Relaxed structures from a DFT study of the aqueous cleavage of the Ti-N bond of Ti(OH)3-NHTi(OH)3 (a cluster model of the oxidised surface of a nitride of Ti) by acid hydrolysis with H3O⁺; 3 further explicit waters, hydrolysis

They can include metastable forms and fragments. Learned potentials proposed many of the starting structures.

The reactants' complex (16 H, 1 N, 10 O and 2 Ti atoms, charge +1, singlet), relaxed in B3LYP-D4 in a continuum of water:
29
pbc="F F F"
O -1.811 0.451 1.004
Ti -1.633 -1.145 0.056
O -3.011 -2.29 -0.238
O -0.67 -2.025 1.293
N -0.084 -1.205 -1.329
Ti 1.185 0.502 -1.426
O 1.805 2.04 -0.138
O -0.32 1.541 -1.947
O 2.143 0.397 -2.749
O 0.344 1.69 2.021
O 2.421 -0.624 -0.092
O 1.48 -0.745 2.375
O -2.492 0.135 -1.537
H -2.44 1.107 0.661
H -3.86 -2.044 -0.639
H 0.121 -1.669 1.771
H 0.485 -2.04 -1.158
H 2.744 2.047 0.111
H -0.281 2.013 -2.793
H -0.491 -1.32 -2.263
H 1.282 2.026 0.724
H 0.108 2.395 2.642
H -0.509 1.298 1.688
H 2.722 -1.497 -0.389
H 2.142 -0.721 0.864
H 2.009 -0.952 3.16
H 1.144 0.179 2.481
H -1.764 0.777 -1.802
H -2.768 -0.32 -2.348

The products' complex (16 H, 1 N, 10 O and 2 Ti atoms, charge +1, singlet), relaxed in B3LYP-D4 in a continuum of water:
29
pbc="F F F"
O -0.245 3.778 0.317
Ti -0.213 2.044 -0.315
O 0.594 1.364 1.502
O 1.05 1.783 -1.357
N -1.723 2.508 -1.817
Ti 1.264 -1.962 -0.212
O -0.346 -1.772 -1.202
O 2.253 -0.56 -1.44
O 2.21 -3.251 -0.618
O -0.009 -2.991 1.268
O 1.792 -0.917 1.297
O -1.71 -0.882 2.199
O -1.372 0.356 -0.112
H 0.383 4.453 0.017
H 1.172 1.998 1.953
H 1.822 0.348 -1.459
H -1.466 3.323 -2.382
H -1.086 -0.437 -0.666
H 2.387 -0.827 -2.363
H -1.875 1.73 -2.465
H -0.608 -2.306 -1.966
H 0.473 -3.366 2.025
H -2.63 2.717 -1.389
H 2.68 -0.973 1.681
H -2.61 -1.212 2.348
H -0.548 -3.718 0.911
H 1.093 0.475 1.469
H -1.18 -1.675 1.977
H -1.553 -0.026 0.798
